Relaxed surfaces of NiZn (Pm-3m)

Miller indices refer to the conventional cell with roughly a = 2.9 Å. A slab's termination, or an adsorbate's site, needn't be the most stable one. Unless it was free, the lattice is the bulk crystal's, which may come from another functional.

A (110) slab (5 Ni and 5 Zn atoms), relaxed in r2SCAN:
10
Lattice="2.85 0 0 0 4.0304 0 0 0 22.0409" pbc="T T F"
Zn 1.425 2.015 6.853
Ni 0 0 7.125
Zn 1.425 0 9.047
Ni 0 2.015 8.961
Ni 0 0 11.02
Zn 1.425 2.015 11.02
Zn 1.425 0 12.994
Ni 0 2.015 13.08
Ni 0 0 14.916
Zn 1.425 2.015 15.188

A (110) slab with H2O added as an adsorbate (2 H, 20 Ni, 1 O and 20 Zn atoms), relaxed in r2SCAN with the first 24 atoms held:
43
Lattice="5.6999 4.0304 0 -5.6999 4.0304 0 0 0 22.0409" pbc="T T F"
Zn -1.425 2.015 5.602
Zn 1.425 2.015 5.602
Zn -1.425 6.046 5.602
Zn 1.425 6.046 5.602
Ni 0 0 5.874
Ni -2.85 4.03 5.874
Ni 0 4.03 5.874
Ni 2.85 4.03 5.874
Ni -2.85 2.015 7.711
Ni 0 2.015 7.711
Ni 2.85 2.015 7.711
Ni 0 6.046 7.711
Zn -4.275 4.03 7.796
Zn -1.425 4.03 7.796
Zn 1.425 4.03 7.796
Zn 4.275 4.03 7.796
Ni 0 0 9.77
Zn -1.425 2.015 9.77
Zn 1.425 2.015 9.77
Ni -2.85 4.03 9.77
Ni 0 4.03 9.77
Ni 2.85 4.03 9.77
Zn -1.425 6.046 9.77
Zn 1.425 6.046 9.77
Zn -4.274 4.023 11.744
Zn -1.426 4.024 11.728
Zn 1.426 4.027 11.744
Zn 4.274 4.026 11.728
Ni 0 6.04 11.818
Ni 2.845 6.04 11.818
Ni 0.018 2.009 11.861
Ni 2.837 2.009 11.868
Ni 5.684 4.019 13.65
Ni -2.833 4.016 13.655
Ni -0.016 4.027 13.651
Ni 2.867 4.03 13.655
Zn -1.436 2.008 13.919
Zn -1.413 6.038 13.94
Zn 1.419 6.039 13.925
Zn 1.44 2.009 14.029
O 1.231 1.983 16.321
H 0.687 1.19 16.428
H 0.624 2.723 16.454

A (110) slab with H2O added as an adsorbate (2 H, 20 Ni, 1 O and 20 Zn atoms), relaxed in r2SCAN with the first 24 atoms held:
43
Lattice="5.6999 4.0304 0 -5.6999 4.0304 0 0 0 22.0409" pbc="T T F"
Zn -1.425 2.015 5.602
Zn 1.425 2.015 5.602
Zn -1.425 6.046 5.602
Zn 1.425 6.046 5.602
Ni 0 0 5.874
Ni -2.85 4.03 5.874
Ni 0 4.03 5.874
Ni 2.85 4.03 5.874
Ni -2.85 2.015 7.711
Ni 0 2.015 7.711
Ni 2.85 2.015 7.711
Ni 0 6.046 7.711
Zn -4.275 4.03 7.796
Zn -1.425 4.03 7.796
Zn 1.425 4.03 7.796
Zn 4.275 4.03 7.796
Ni 0 0 9.77
Zn -1.425 2.015 9.77
Zn 1.425 2.015 9.77
Ni -2.85 4.03 9.77
Ni 0 4.03 9.77
Ni 2.85 4.03 9.77
Zn -1.425 6.046 9.77
Zn 1.425 6.046 9.77
Zn -1.426 4.03 11.737
Zn 1.426 4.031 11.735
Ni -2.849 2.014 11.8
Ni 0.002 2.016 11.836
Ni 2.847 2.014 11.803
Zn -4.306 4.029 11.779
Zn 4.304 4.03 11.778
Ni 0 6.045 11.823
Ni -2.848 4.024 13.663
Ni 0.003 4.025 13.667
Ni 2.844 4.022 13.664
Ni -0.001 8.057 13.811
Zn -1.449 2.039 13.888
Zn 1.447 2.037 13.903
Zn -1.446 6.009 13.877
Zn 1.447 6.01 13.879
O -0.085 0.065 15.986
H 4.71 3.802 16.163
H 0.49 7.419 16.308

A (110) slab with NH3 added as an adsorbate (3 H, 1 N, 20 Ni and 20 Zn atoms), relaxed in r2SCAN with the first 24 atoms held:
44
Lattice="5.6999 4.0304 0 -5.6999 4.0304 0 0 0 22.0409" pbc="T T F"
Zn -1.425 2.015 5.602
Zn 1.425 2.015 5.602
Zn -1.425 6.046 5.602
Zn 1.425 6.046 5.602
Ni 0 0 5.874
Ni -2.85 4.03 5.874
Ni 0 4.03 5.874
Ni 2.85 4.03 5.874
Ni -2.85 2.015 7.711
Ni 0 2.015 7.711
Ni 2.85 2.015 7.711
Ni 0 6.046 7.711
Zn -4.275 4.03 7.796
Zn -1.425 4.03 7.796
Zn 1.425 4.03 7.796
Zn 4.275 4.03 7.796
Ni 0 0 9.77
Zn -1.425 2.015 9.77
Zn 1.425 2.015 9.77
Ni -2.85 4.03 9.77
Ni 0 4.03 9.77
Ni 2.85 4.03 9.77
Zn -1.425 6.046 9.77
Zn 1.425 6.046 9.77
Zn -1.426 4.023 11.737
Zn 1.425 4.023 11.735
Ni 0 2.007 11.819
Zn -4.312 4.024 11.794
Zn 4.311 4.024 11.793
Ni -2.848 6.038 11.797
Ni 0 6.04 11.818
Ni 2.849 6.038 11.797
Ni -2.838 4.013 13.668
Ni 0.002 4.011 13.671
Ni 2.835 4.013 13.666
Zn -1.449 2.03 13.868
Zn 1.45 2.03 13.867
Zn -1.443 5.996 13.868
Zn 1.443 5.996 13.866
Ni -0.002 8.046 13.885
N -0.018 0.012 15.918
H 0.12 0.951 16.278
H 4.789 3.705 16.262
H 0.717 7.485 16.297

A (110) slab with NH3 added as an adsorbate (3 H, 1 N, 20 Ni and 20 Zn atoms), relaxed in r2SCAN with the first 24 atoms held:
44
Lattice="5.6999 4.0304 0 -5.6999 4.0304 0 0 0 22.0409" pbc="T T F"
Zn -1.425 2.015 5.602
Zn 1.425 2.015 5.602
Zn -1.425 6.046 5.602
Zn 1.425 6.046 5.602
Ni 0 0 5.874
Ni -2.85 4.03 5.874
Ni 0 4.03 5.874
Ni 2.85 4.03 5.874
Ni -2.85 2.015 7.711
Ni 0 2.015 7.711
Ni 2.85 2.015 7.711
Ni 0 6.046 7.711
Zn -4.275 4.03 7.796
Zn -1.425 4.03 7.796
Zn 1.425 4.03 7.796
Zn 4.275 4.03 7.796
Ni 0 0 9.77
Zn -1.425 2.015 9.77
Zn 1.425 2.015 9.77
Ni -2.85 4.03 9.77
Ni 0 4.03 9.77
Ni 2.85 4.03 9.77
Zn -1.425 6.046 9.77
Zn 1.425 6.046 9.77
Zn -4.275 4.03 11.747
Zn -1.426 4.033 11.718
Zn 1.425 4.035 11.746
Zn 4.276 4.033 11.718
Ni 0.005 6.048 11.815
Ni 2.845 6.048 11.815
Ni 0.026 2.018 11.892
Ni 2.824 2.018 11.892
Ni -2.817 4.023 13.649
Ni -0.033 4.043 13.646
Ni 2.883 4.043 13.646
Ni 5.667 4.023 13.649
Zn -1.445 2.017 13.935
Zn -1.404 6.047 13.935
Zn 1.425 6.048 13.923
Zn 1.425 2.017 14.068
N 1.425 2.071 16.231
H 1.425 1.129 16.608
H 0.6 2.561 16.562
H 2.25 2.561 16.562
